Relaxed crystal structures

Ta2BeB (P21/m), relaxed in r2SCAN:
{"group": "P2_1/m", "cell": {"a": 4.744, "b": 3.241, "c": 6.665, "beta": 110.58}, "sites": [["Ta", "2e", 0.2045, 0.25, 0.4314], ["Ta", "2e", 0.2108, 0.25, 0.9222], ["Be", "2e", 0.6273, 0.25, 0.7802], ["B", "2e", 0.6297, 0.25, 0.2838]]}

Ta2TcOs (Fm-3m), relaxed in r2SCAN:
{"group": "Fm-3m", "cell": {"a": 6.333}, "sites": [["Ta", "8c", 0.25, 0.25, 0.25], ["Tc", "4a", 0, 0, 0], ["Os", "4b", 0.5, 0.5, 0.5]]}

Ta2SiC (P63/mmc), relaxed in r2SCAN:
{"group": "P6_3/mmc", "cell": {"a": 3.218, "c": 12.229}, "sites": [["Ta", "4f", "1/3", "2/3", 0.5971], ["Si", "2c", "1/3", "2/3", 0.25], ["C", "2a", 0, 0, 0]]}

Ta2ReRu (Fm-3m), relaxed in r2SCAN:
{"group": "Fm-3m", "cell": {"a": 6.339}, "sites": [["Ta", "8c", 0.25, 0.25, 0.25], ["Re", "4a", 0, 0, 0], ["Ru", "4b", 0.5, 0.5, 0.5]]}

Ta2CrRu (Fm-3m), relaxed in r2SCAN:
{"group": "Fm-3m", "cell": {"a": 6.234}, "sites": [["Ta", "8c", 0.25, 0.25, 0.25], ["Cr", "4a", 0, 0, 0], ["Ru", "4b", 0.5, 0.5, 0.5]]}

Ta2NbIr (Fm-3m), relaxed in r2SCAN:
{"group": "Fm-3m", "cell": {"a": 6.434}, "sites": [["Ta", "8c", 0.25, 0.25, 0.25], ["Nb", "4a", 0, 0, 0], ["Ir", "4b", 0.5, 0.5, 0.5]]}

TiTa2Mo (Immm), relaxed in r2SCAN:
{"group": "Immm", "cell": {"a": 3.245, "b": 4.623, "c": 9.119}, "sites": [["Ti", "2a", 0, 0, 0], ["Ta", "4j", 0.5, 0, 0.2642], ["Mo", "2c", 0.5, 0.5, 0]]}

Ta2NiAs (P21/m), relaxed in r2SCAN:
{"group": "P2_1/m", "cell": {"a": 5.112, "b": 3.576, "c": 7.046, "beta": 109.94}, "sites": [["Ta", "2e", 0.1845, 0.25, 0.4272], ["Ta", "2e", 0.1909, 0.25, 0.9183], ["Ni", "2e", 0.649, 0.25, 0.2865], ["As", "2e", 0.6453, 0.25, 0.7839]]}

Ta2BeSi (P21/m), relaxed in r2SCAN:
{"group": "P2_1/m", "cell": {"a": 4.953, "b": 3.483, "c": 6.874, "beta": 110.33}, "sites": [["Ta", "2e", 0.1937, 0.25, 0.4274], ["Ta", "2e", 0.2002, 0.25, 0.9213], ["Be", "2e", 0.6485, 0.25, 0.2876], ["Si", "2e", 0.6365, 0.25, 0.7828]]}
